Relaxed surfaces of FAg14Pt8 (P3m1)

Miller indices refer to the conventional cell with roughly a = 2.8 Å, c = 53.2 Å. A slab's termination, or an adsorbate's site, needn't be the most stable one. Unless it was free, the lattice is the bulk crystal's, which may come from another functional.

A (0001) slab (28 Ag, 2 F and 16 Pt atoms), relaxed in RPBE with the first 40 atoms held:
46
Lattice="2.8725 0 0 0 4.9753 0 0 0 68.8383" pbc="T T F"
Ag 1.436 0.829 11.508
Ag 0 3.317 11.508
Pt 0 0 13.914
Pt 1.436 2.488 13.914
Ag 0 1.658 16.308
Ag 1.436 4.146 16.308
Pt 1.436 0.829 18.702
Pt 0 3.317 18.702
Ag 0 0 21.097
Ag 1.436 2.488 21.097
Pt 0 1.658 23.492
Pt 1.436 4.146 23.492
Ag 1.436 0.829 25.886
Ag 0 3.317 25.886
Pt 0 0 28.283
Pt 1.436 2.488 28.283
Ag 0 1.658 30.685
Ag 1.436 4.146 30.685
Ag 1.436 0.829 33.163
Ag 0 3.317 33.163
Ag 0 0 35.662
Ag 1.436 2.488 35.662
Ag 0 1.658 38.139
Ag 1.436 4.146 38.139
Pt 1.436 0.829 40.542
Pt 0 3.317 40.542
Ag 0 0 42.938
Ag 1.436 2.488 42.938
Pt 0 1.658 45.332
Pt 1.436 4.146 45.332
Ag 1.436 0.829 47.728
Ag 0 3.317 47.728
Pt 0 0 50.122
Pt 1.436 2.488 50.122
Ag 0 1.658 52.517
Ag 1.436 4.146 52.517
Pt 1.436 0.829 54.911
Pt 0 3.317 54.911
Ag 0 0 57.316
Ag 1.436 2.488 57.316
F 0 0.174 7.505
Ag 1.436 4.125 9.046
Ag 0 1.718 9.112
Ag 1.436 4.172 59.726
Ag 0 1.614 59.78
F 1.436 2.629 61.335

A (0001) slab with O added as an adsorbate (56 Ag, 4 F, 1 O and 32 Pt atoms), relaxed in RPBE with the first 86 atoms held:
93
Lattice="2.8725 4.9753 0 -2.8725 4.9753 0 0 0 68.8383" pbc="T T F"
F 0 0.174 6.255
F 0 5.149 6.255
Ag -1.436 4.125 7.796
Ag 1.436 4.125 7.796
Ag 0 1.718 7.862
Ag 0 6.694 7.862
Ag 0 3.317 10.258
Ag -1.436 5.805 10.258
Ag 1.436 5.805 10.258
Ag 0 8.292 10.258
Pt 0 0 12.664
Pt -1.436 2.488 12.664
Pt 1.436 2.488 12.664
Pt 0 4.975 12.664
Ag 0 1.658 15.058
Ag -1.436 4.146 15.058
Ag 1.436 4.146 15.058
Ag 0 6.634 15.058
Pt 0 3.317 17.452
Pt -1.436 5.805 17.452
Pt 1.436 5.805 17.452
Pt 0 8.292 17.452
Ag 0 0 19.847
Ag -1.436 2.488 19.847
Ag 1.436 2.488 19.847
Ag 0 4.975 19.847
Pt 0 1.658 22.242
Pt -1.436 4.146 22.242
Pt 1.436 4.146 22.242
Pt 0 6.634 22.242
Ag 0 3.317 24.636
Ag -1.436 5.805 24.636
Ag 1.436 5.805 24.636
Ag 0 8.292 24.636
Pt 0 0 27.033
Pt -1.436 2.488 27.033
Pt 1.436 2.488 27.033
Pt 0 4.975 27.033
Ag 0 1.658 29.435
Ag -1.436 4.146 29.435
Ag 1.436 4.146 29.435
Ag 0 6.634 29.435
Ag 0 3.317 31.913
Ag -1.436 5.805 31.913
Ag 1.436 5.805 31.913
Ag 0 8.292 31.913
Ag 0 0 34.412
Ag -1.436 2.488 34.412
Ag 1.436 2.488 34.412
Ag 0 4.975 34.412
Ag 0 1.658 36.889
Ag -1.436 4.146 36.889
Ag 1.436 4.146 36.889
Ag 0 6.634 36.889
Pt 0 3.317 39.292
Pt -1.436 5.805 39.292
Pt 1.436 5.805 39.292
Pt 0 8.292 39.292
Ag 0 0 41.688
Ag -1.436 2.488 41.688
Ag 1.436 2.488 41.688
Ag 0 4.975 41.688
Pt 0 1.658 44.082
Pt -1.436 4.146 44.082
Pt 1.436 4.146 44.082
Pt 0 6.634 44.082
Ag 0 3.317 46.478
Ag -1.436 5.805 46.478
Ag 1.436 5.805 46.478
Ag 0 8.292 46.478
Pt 0 0 48.872
Pt -1.436 2.488 48.872
Pt 1.436 2.488 48.872
Pt 0 4.975 48.872
Ag 0 1.658 51.267
Ag -1.436 4.146 51.267
Ag 1.436 4.146 51.267
Ag 0 6.634 51.267
Pt 0 3.317 53.661
Pt -1.436 5.805 53.661
Pt 1.436 5.805 53.661
Pt 0 8.292 53.661
Ag 0 0 56.066
Ag -1.436 2.488 56.066
Ag 1.436 2.488 56.066
Ag 0 4.975 56.066
O -0.573 6.328 58.119
Ag -0.038 1.605 58.5
Ag -1.44 4.144 58.467
Ag 1.373 4.124 58.496
Ag 0.388 6.954 60.04
F -0.274 3.081 60.298
F -0.166 9.609 60.254

A (0001) slab with O added as an adsorbate (56 Ag, 4 F, 1 O and 32 Pt atoms), relaxed in RPBE with the first 86 atoms held:
93
Lattice="2.8725 4.9753 0 -2.8725 4.9753 0 0 0 68.8383" pbc="T T F"
F -1.436 2.629 6.253
F 1.436 2.629 6.253
Ag 0 1.614 7.809
Ag 0 6.589 7.809
Ag -1.436 4.172 7.863
Ag 1.436 4.172 7.863
Ag 0 0 10.272
Ag -1.436 2.488 10.272
Ag 1.436 2.488 10.272
Ag 0 4.975 10.272
Pt 0 3.317 12.677
Pt -1.436 5.805 12.677
Pt 1.436 5.805 12.677
Pt 0 8.292 12.677
Ag 0 1.658 15.072
Ag -1.436 4.146 15.072
Ag 1.436 4.146 15.072
Ag 0 6.634 15.072
Pt 0 0 17.466
Pt -1.436 2.488 17.466
Pt 1.436 2.488 17.466
Pt 0 4.975 17.466
Ag 0 3.317 19.861
Ag -1.436 5.805 19.861
Ag 1.436 5.805 19.861
Ag 0 8.292 19.861
Pt 0 1.658 22.256
Pt -1.436 4.146 22.256
Pt 1.436 4.146 22.256
Pt 0 6.634 22.256
Ag 0 0 24.65
Ag -1.436 2.488 24.65
Ag 1.436 2.488 24.65
Ag 0 4.975 24.65
Pt 0 3.317 27.047
Pt -1.436 5.805 27.047
Pt 1.436 5.805 27.047
Pt 0 8.292 27.047
Ag 0 1.658 29.449
Ag -1.436 4.146 29.449
Ag 1.436 4.146 29.449
Ag 0 6.634 29.449
Ag 0 0 31.927
Ag -1.436 2.488 31.927
Ag 1.436 2.488 31.927
Ag 0 4.975 31.927
Ag 0 3.317 34.426
Ag -1.436 5.805 34.426
Ag 1.436 5.805 34.426
Ag 0 8.292 34.426
Ag 0 1.658 36.903
Ag -1.436 4.146 36.903
Ag 1.436 4.146 36.903
Ag 0 6.634 36.903
Pt 0 0 39.305
Pt -1.436 2.488 39.305
Pt 1.436 2.488 39.305
Pt 0 4.975 39.305
Ag 0 3.317 41.702
Ag -1.436 5.805 41.702
Ag 1.436 5.805 41.702
Ag 0 8.292 41.702
Pt 0 1.658 44.096
Pt -1.436 4.146 44.096
Pt 1.436 4.146 44.096
Pt 0 6.634 44.096
Ag 0 0 46.492
Ag -1.436 2.488 46.492
Ag 1.436 2.488 46.492
Ag 0 4.975 46.492
Pt 0 3.317 48.886
Pt -1.436 5.805 48.886
Pt 1.436 5.805 48.886
Pt 0 8.292 48.886
Ag 0 1.658 51.281
Ag -1.436 4.146 51.281
Ag 1.436 4.146 51.281
Ag 0 6.634 51.281
Pt 0 0 53.675
Pt -1.436 2.488 53.675
Pt 1.436 2.488 53.675
Pt 0 4.975 53.675
Ag 0 3.317 56.08
Ag -1.436 5.805 56.08
Ag 1.436 5.805 56.08
Ag 0 8.292 56.08
Ag -0.046 1.649 58.46
Ag 1.436 4.233 58.459
Ag 0.046 6.624 58.46
O 1.436 2.519 59.687
F -0.032 0.07 60.166
F 0.032 5.045 60.166
Ag -1.436 3.361 60.578

A (0001) slab with O added as an adsorbate (56 Ag, 4 F, 1 O and 32 Pt atoms), relaxed in RPBE with the first 86 atoms held:
93
Lattice="2.8725 4.9753 0 -2.8725 4.9753 0 0 0 68.8383" pbc="T T F"
F 0 0.174 6.255
F 0 5.149 6.255
Ag -1.436 4.125 7.796
Ag 1.436 4.125 7.796
Ag 0 1.718 7.862
Ag 0 6.694 7.862
Ag 0 3.317 10.258
Ag -1.436 5.805 10.258
Ag 1.436 5.805 10.258
Ag 0 8.292 10.258
Pt 0 0 12.664
Pt -1.436 2.488 12.664
Pt 1.436 2.488 12.664
Pt 0 4.975 12.664
Ag 0 1.658 15.058
Ag -1.436 4.146 15.058
Ag 1.436 4.146 15.058
Ag 0 6.634 15.058
Pt 0 3.317 17.452
Pt -1.436 5.805 17.452
Pt 1.436 5.805 17.452
Pt 0 8.292 17.452
Ag 0 0 19.847
Ag -1.436 2.488 19.847
Ag 1.436 2.488 19.847
Ag 0 4.975 19.847
Pt 0 1.658 22.242
Pt -1.436 4.146 22.242
Pt 1.436 4.146 22.242
Pt 0 6.634 22.242
Ag 0 3.317 24.636
Ag -1.436 5.805 24.636
Ag 1.436 5.805 24.636
Ag 0 8.292 24.636
Pt 0 0 27.033
Pt -1.436 2.488 27.033
Pt 1.436 2.488 27.033
Pt 0 4.975 27.033
Ag 0 1.658 29.435
Ag -1.436 4.146 29.435
Ag 1.436 4.146 29.435
Ag 0 6.634 29.435
Ag 0 3.317 31.913
Ag -1.436 5.805 31.913
Ag 1.436 5.805 31.913
Ag 0 8.292 31.913
Ag 0 0 34.412
Ag -1.436 2.488 34.412
Ag 1.436 2.488 34.412
Ag 0 4.975 34.412
Ag 0 1.658 36.889
Ag -1.436 4.146 36.889
Ag 1.436 4.146 36.889
Ag 0 6.634 36.889
Pt 0 3.317 39.292
Pt -1.436 5.805 39.292
Pt 1.436 5.805 39.292
Pt 0 8.292 39.292
Ag 0 0 41.688
Ag -1.436 2.488 41.688
Ag 1.436 2.488 41.688
Ag 0 4.975 41.688
Pt 0 1.658 44.082
Pt -1.436 4.146 44.082
Pt 1.436 4.146 44.082
Pt 0 6.634 44.082
Ag 0 3.317 46.478
Ag -1.436 5.805 46.478
Ag 1.436 5.805 46.478
Ag 0 8.292 46.478
Pt 0 0 48.872
Pt -1.436 2.488 48.872
Pt 1.436 2.488 48.872
Pt 0 4.975 48.872
Ag 0 1.658 51.267
Ag -1.436 4.146 51.267
Ag 1.436 4.146 51.267
Ag 0 6.634 51.267
Pt 0 3.317 53.661
Pt -1.436 5.805 53.661
Pt 1.436 5.805 53.661
Pt 0 8.292 53.661
Ag 0 0 56.066
Ag -1.436 2.488 56.066
Ag 1.436 2.488 56.066
Ag 0 4.975 56.066
O 2.26 5.393 58.319
Ag 0.007 6.587 58.435
Ag -1.203 4.109 58.472
Ag 1.431 4.18 59.846
Ag 0.266 1.564 59.86
F 0.826 7.83 60.146
F 0.853 2.876 61.409

A (0001) slab with O2H added as an adsorbate (56 Ag, 4 F, 1 H, 2 O and 32 Pt atoms), relaxed in RPBE with the first 86 atoms held:
95
Lattice="2.8725 4.9753 0 -2.8725 4.9753 0 0 0 68.8383" pbc="T T F"
F 0 0.174 6.255
F 0 5.149 6.255
Ag -1.436 4.125 7.796
Ag 1.436 4.125 7.796
Ag 0 1.718 7.862
Ag 0 6.694 7.862
Ag 0 3.317 10.258
Ag -1.436 5.805 10.258
Ag 1.436 5.805 10.258
Ag 0 8.292 10.258
Pt 0 0 12.664
Pt -1.436 2.488 12.664
Pt 1.436 2.488 12.664
Pt 0 4.975 12.664
Ag 0 1.658 15.058
Ag -1.436 4.146 15.058
Ag 1.436 4.146 15.058
Ag 0 6.634 15.058
Pt 0 3.317 17.452
Pt -1.436 5.805 17.452
Pt 1.436 5.805 17.452
Pt 0 8.292 17.452
Ag 0 0 19.847
Ag -1.436 2.488 19.847
Ag 1.436 2.488 19.847
Ag 0 4.975 19.847
Pt 0 1.658 22.242
Pt -1.436 4.146 22.242
Pt 1.436 4.146 22.242
Pt 0 6.634 22.242
Ag 0 3.317 24.636
Ag -1.436 5.805 24.636
Ag 1.436 5.805 24.636
Ag 0 8.292 24.636
Pt 0 0 27.033
Pt -1.436 2.488 27.033
Pt 1.436 2.488 27.033
Pt 0 4.975 27.033
Ag 0 1.658 29.435
Ag -1.436 4.146 29.435
Ag 1.436 4.146 29.435
Ag 0 6.634 29.435
Ag 0 3.317 31.913
Ag -1.436 5.805 31.913
Ag 1.436 5.805 31.913
Ag 0 8.292 31.913
Ag 0 0 34.412
Ag -1.436 2.488 34.412
Ag 1.436 2.488 34.412
Ag 0 4.975 34.412
Ag 0 1.658 36.889
Ag -1.436 4.146 36.889
Ag 1.436 4.146 36.889
Ag 0 6.634 36.889
Pt 0 3.317 39.292
Pt -1.436 5.805 39.292
Pt 1.436 5.805 39.292
Pt 0 8.292 39.292
Ag 0 0 41.688
Ag -1.436 2.488 41.688
Ag 1.436 2.488 41.688
Ag 0 4.975 41.688
Pt 0 1.658 44.082
Pt -1.436 4.146 44.082
Pt 1.436 4.146 44.082
Pt 0 6.634 44.082
Ag 0 3.317 46.478
Ag -1.436 5.805 46.478
Ag 1.436 5.805 46.478
Ag 0 8.292 46.478
Pt 0 0 48.872
Pt -1.436 2.488 48.872
Pt 1.436 2.488 48.872
Pt 0 4.975 48.872
Ag 0 1.658 51.267
Ag -1.436 4.146 51.267
Ag 1.436 4.146 51.267
Ag 0 6.634 51.267
Pt 0 3.317 53.661
Pt -1.436 5.805 53.661
Pt 1.436 5.805 53.661
Pt 0 8.292 53.661
Ag 0 0 56.066
Ag -1.436 2.488 56.066
Ag 1.436 2.488 56.066
Ag 0 4.975 56.066
Ag -0.038 1.681 58.508
Ag -1.417 4.14 58.454
Ag 1.461 4.133 58.54
Ag 0.015 6.621 58.455
F -1.488 5.835 60.074
F 1.127 7.644 60.297
O 1.345 4.202 60.835
H 0.127 8.224 61.137
O -0.646 8.675 61.694

A (0001) slab with O2H added as an adsorbate (56 Ag, 4 F, 1 H, 2 O and 32 Pt atoms), relaxed in RPBE with the first 86 atoms held:
95
Lattice="2.8725 4.9753 0 -2.8725 4.9753 0 0 0 68.8383" pbc="T T F"
F -1.436 2.629 6.253
F 1.436 2.629 6.253
Ag 0 1.614 7.809
Ag 0 6.589 7.809
Ag -1.436 4.172 7.863
Ag 1.436 4.172 7.863
Ag 0 0 10.272
Ag -1.436 2.488 10.272
Ag 1.436 2.488 10.272
Ag 0 4.975 10.272
Pt 0 3.317 12.677
Pt -1.436 5.805 12.677
Pt 1.436 5.805 12.677
Pt 0 8.292 12.677
Ag 0 1.658 15.072
Ag -1.436 4.146 15.072
Ag 1.436 4.146 15.072
Ag 0 6.634 15.072
Pt 0 0 17.466
Pt -1.436 2.488 17.466
Pt 1.436 2.488 17.466
Pt 0 4.975 17.466
Ag 0 3.317 19.861
Ag -1.436 5.805 19.861
Ag 1.436 5.805 19.861
Ag 0 8.292 19.861
Pt 0 1.658 22.256
Pt -1.436 4.146 22.256
Pt 1.436 4.146 22.256
Pt 0 6.634 22.256
Ag 0 0 24.65
Ag -1.436 2.488 24.65
Ag 1.436 2.488 24.65
Ag 0 4.975 24.65
Pt 0 3.317 27.047
Pt -1.436 5.805 27.047
Pt 1.436 5.805 27.047
Pt 0 8.292 27.047
Ag 0 1.658 29.449
Ag -1.436 4.146 29.449
Ag 1.436 4.146 29.449
Ag 0 6.634 29.449
Ag 0 0 31.927
Ag -1.436 2.488 31.927
Ag 1.436 2.488 31.927
Ag 0 4.975 31.927
Ag 0 3.317 34.426
Ag -1.436 5.805 34.426
Ag 1.436 5.805 34.426
Ag 0 8.292 34.426
Ag 0 1.658 36.903
Ag -1.436 4.146 36.903
Ag 1.436 4.146 36.903
Ag 0 6.634 36.903
Pt 0 0 39.305
Pt -1.436 2.488 39.305
Pt 1.436 2.488 39.305
Pt 0 4.975 39.305
Ag 0 3.317 41.702
Ag -1.436 5.805 41.702
Ag 1.436 5.805 41.702
Ag 0 8.292 41.702
Pt 0 1.658 44.096
Pt -1.436 4.146 44.096
Pt 1.436 4.146 44.096
Pt 0 6.634 44.096
Ag 0 0 46.492
Ag -1.436 2.488 46.492
Ag 1.436 2.488 46.492
Ag 0 4.975 46.492
Pt 0 3.317 48.886
Pt -1.436 5.805 48.886
Pt 1.436 5.805 48.886
Pt 0 8.292 48.886
Ag 0 1.658 51.281
Ag -1.436 4.146 51.281
Ag 1.436 4.146 51.281
Ag 0 6.634 51.281
Pt 0 0 53.675
Pt -1.436 2.488 53.675
Pt 1.436 2.488 53.675
Pt 0 4.975 53.675
Ag 0 3.317 56.08
Ag -1.436 5.805 56.08
Ag 1.436 5.805 56.08
Ag 0 8.292 56.08
Ag -1.445 4.14 58.468
Ag 1.39 4.173 58.53
Ag 0.002 6.647 58.467
Ag 0.006 1.655 58.56
F -0.061 8.332 60.109
F -0.309 5.16 60.297
O -0.086 1.717 60.859
H -1.305 5.741 61.15
O -2.074 6.188 61.713

A (0001) slab (56 Ag, 4 F and 32 Pt atoms), relaxed in RPBE with the first 86 atoms held:
92
Lattice="2.8725 4.9753 0 -2.8725 4.9753 0 0 0 68.8383" pbc="T T F"
F 0 0.174 6.255
F 0 5.149 6.255
Ag -1.436 4.125 7.796
Ag 1.436 4.125 7.796
Ag 0 1.718 7.862
Ag 0 6.694 7.862
Ag 0 3.317 10.258
Ag -1.436 5.805 10.258
Ag 1.436 5.805 10.258
Ag 0 8.292 10.258
Pt 0 0 12.664
Pt -1.436 2.488 12.664
Pt 1.436 2.488 12.664
Pt 0 4.975 12.664
Ag 0 1.658 15.058
Ag -1.436 4.146 15.058
Ag 1.436 4.146 15.058
Ag 0 6.634 15.058
Pt 0 3.317 17.452
Pt -1.436 5.805 17.452
Pt 1.436 5.805 17.452
Pt 0 8.292 17.452
Ag 0 0 19.847
Ag -1.436 2.488 19.847
Ag 1.436 2.488 19.847
Ag 0 4.975 19.847
Pt 0 1.658 22.242
Pt -1.436 4.146 22.242
Pt 1.436 4.146 22.242
Pt 0 6.634 22.242
Ag 0 3.317 24.636
Ag -1.436 5.805 24.636
Ag 1.436 5.805 24.636
Ag 0 8.292 24.636
Pt 0 0 27.033
Pt -1.436 2.488 27.033
Pt 1.436 2.488 27.033
Pt 0 4.975 27.033
Ag 0 1.658 29.435
Ag -1.436 4.146 29.435
Ag 1.436 4.146 29.435
Ag 0 6.634 29.435
Ag 0 3.317 31.913
Ag -1.436 5.805 31.913
Ag 1.436 5.805 31.913
Ag 0 8.292 31.913
Ag 0 0 34.412
Ag -1.436 2.488 34.412
Ag 1.436 2.488 34.412
Ag 0 4.975 34.412
Ag 0 1.658 36.889
Ag -1.436 4.146 36.889
Ag 1.436 4.146 36.889
Ag 0 6.634 36.889
Pt 0 3.317 39.292
Pt -1.436 5.805 39.292
Pt 1.436 5.805 39.292
Pt 0 8.292 39.292
Ag 0 0 41.688
Ag -1.436 2.488 41.688
Ag 1.436 2.488 41.688
Ag 0 4.975 41.688
Pt 0 1.658 44.082
Pt -1.436 4.146 44.082
Pt 1.436 4.146 44.082
Pt 0 6.634 44.082
Ag 0 3.317 46.478
Ag -1.436 5.805 46.478
Ag 1.436 5.805 46.478
Ag 0 8.292 46.478
Pt 0 0 48.872
Pt -1.436 2.488 48.872
Pt 1.436 2.488 48.872
Pt 0 4.975 48.872
Ag 0 1.658 51.267
Ag -1.436 4.146 51.267
Ag 1.436 4.146 51.267
Ag 0 6.634 51.267
Pt 0 3.317 53.661
Pt -1.436 5.805 53.661
Pt 1.436 5.805 53.661
Pt 0 8.292 53.661
Ag 0 0 56.066
Ag -1.436 2.488 56.066
Ag 1.436 2.488 56.066
Ag 0 4.975 56.066
Ag -0.02 1.67 58.501
Ag -1.443 4.145 58.498
Ag 1.431 4.149 58.474
Ag -0.003 6.64 58.498
F -1.457 5.816 60.109
F 1.411 7.478 60.14
